Relaxed crystal structures

InAlSb2 (R3m), relaxed in r2SCAN:
{"group": "R3m", "cell": {"a": 4.499, "c": 22.056}, "sites": [["In", "3a", 0, 0, 0], ["Al", "3a", 0, 0, 0.499], ["Sb", "3a", 0, 0, 0.1285], ["Sb", "3a", 0, 0, 0.62]]}
